Relaxed surfaces of BaLaHf2N4 (P4/nmm)

Miller indices refer to the conventional cell with roughly a = 4.1 Å, c = 16.4 Å. A slab's termination, or an adsorbate's site, needn't be the most stable one. Unless it was free, the lattice is the bulk crystal's, which may come from another functional.

A (001) slab (2 Ba, 4 Hf, 2 La and 8 N atoms), relaxed in r2SCAN:
16
Lattice="4.031 0 0 0 4.031 0 0 0 30.1657" pbc="T T F"
Ba 1.008 1.008 7.697
N 3.023 3.023 8.235
Hf 3.023 3.023 10.202
N 3.023 1.008 10.996
N 1.008 3.023 10.996
Hf 1.008 1.008 11.731
N 1.008 1.008 13.78
La 3.023 3.023 13.959
La 1.008 1.008 16.206
N 3.023 3.023 16.386
Hf 3.023 3.023 18.435
N 3.023 1.008 19.17
N 1.008 3.023 19.17
Hf 1.008 1.008 19.964
N 1.008 1.008 21.93
Ba 3.023 3.023 22.469

A (001) slab with Ba2 beyond the crystal's formula (4 Ba, 4 Hf, 2 La and 8 N atoms), relaxed in r2SCAN:
18
Lattice="4.031 0 0 0 4.031 0 0 0 35.259" pbc="T T F"
Ba 3.023 3.023 7.996
Ba 1.008 1.008 10.489
N 3.023 3.023 10.745
Hf 3.023 3.023 12.739
N 3.023 1.008 13.504
N 1.008 3.023 13.504
Hf 1.008 1.008 14.266
N 1.008 1.008 16.303
La 3.023 3.023 16.52
La 1.008 1.008 18.739
N 3.023 3.023 18.956
Hf 3.023 3.023 20.993
N 3.023 1.008 21.755
N 1.008 3.023 21.755
Hf 1.008 1.008 22.52
N 1.008 1.008 24.514
Ba 3.023 3.023 24.77
Ba 1.008 1.008 27.263
